Relaxed point defects in Pd2Ge (P-62m)

Each is one defect in a periodic cell, named by the atoms that it adds and removes. Nearby atoms may have rearranged, and its site needn't be the most stable one. Unless it was free, the lattice is the bulk crystal's, which may come from another functional.

One interstitial Si atom (Ge27Pd54Si), relaxed in r2SCAN with the lattice free:
82
Lattice="-0.0001 0.0001 -10.7213 0.0006 -11.5322 -0.0001 -9.9891 -5.7656 0" pbc="T T T"
Pd -9.176 -15.729 -8.964
Pd -5.71 -13.008 -9.007
Pd -1.869 -11.634 -8.976
Pd -8.418 -11.548 -9.012
Pd -5.902 -9.987 -8.952
Ge -0.029 -7.658 -9.004
Pd -2.451 -7.259 -8.972
Pd -2.55 -4.096 -8.961
Ge -6.738 -15.362 -8.9
Ge -9.986 -9.628 -8.883
Ge -3.36 -9.557 -8.922
Ge -6.69 -7.681 -8.916
Pd -9.076 -7.232 -8.893
Pd -5.127 -5.822 -8.903
Ge -3.391 -13.424 -8.092
Pd -7.995 -13.784 -7.183
Ge -6.725 -11.522 -7.166
Ge -0.037 -11.479 -7.164
Pd -1.373 -9.254 -7.183
Pd -4.607 -8.079 -7.159
Ge -3.34 -5.771 -7.172
Pd -0.732 -5.736 -7.197
Pd -4.117 -11.277 -7.12
Pd -8.078 -9.286 -7.147
Pd -7.396 -5.652 -7.135
Pd -4.855 -3.614 -7.113
Pd -1.157 -2.317 -7.103
Pd -9.199 -15.724 -5.366
Ge -6.759 -15.37 -5.366
Ge -3.36 -13.444 -5.366
Pd -5.788 -13.039 -5.366
Pd -8.455 -11.566 -5.366
Pd -1.821 -11.526 -5.366
Pd -5.884 -9.957 -5.366
Ge -9.979 -9.635 -5.366
Ge -3.353 -9.523 -5.366
Ge -6.694 -7.666 -5.366
Ge -0.038 -7.667 -5.366
Pd -9.087 -7.231 -5.366
Pd -2.44 -7.237 -5.366
Pd -5.111 -5.824 -5.366
Pd -2.488 -4.214 -5.366
Ge -6.725 -11.522 -3.567
Ge -0.037 -11.479 -3.569
Pd -4.117 -11.277 -3.613
Pd -8.078 -9.286 -3.586
Pd -1.373 -9.254 -3.55
Pd -4.607 -8.079 -3.574
Ge -3.34 -5.771 -3.56
Pd -7.396 -5.652 -3.597
Pd -4.855 -3.614 -3.62
Pd -1.157 -2.317 -3.63
Pd -7.995 -13.784 -3.55
Pd -0.732 -5.736 -3.535
Ge -3.391 -13.424 -2.641
Pd -9.176 -15.729 -1.769
Ge -6.738 -15.362 -1.833
Pd -1.869 -11.634 -1.757
Pd -5.902 -9.987 -1.781
Ge -9.986 -9.628 -1.849
Ge -3.36 -9.557 -1.811
Ge -6.69 -7.681 -1.816
Pd -2.451 -7.259 -1.76
Pd -9.076 -7.233 -1.84
Pd -5.127 -5.822 -1.83
Pd -2.55 -4.096 -1.772
Pd -5.709 -13.008 -1.726
Pd -8.418 -11.548 -1.721
Ge -0.029 -7.658 -1.728
Pd -7.907 -13.775 -0.006
Si -6.703 -11.475 -0.006
Pd -4.146 -11.183 -0.006
Pd -8.048 -9.256 -0.006
Pd -1.4 -9.318 -0.006
Pd -4.653 -8.065 -0.006
Ge -9.978 -5.765 -0.006
Ge -3.396 -5.766 -0.006
Pd -7.373 -5.698 -0.006
Pd -0.776 -5.653 -0.006
Pd -4.982 -3.696 -0.006
Pd -0.965 -2.425 -0.006
Ge -3.325 -1.927 -0.006
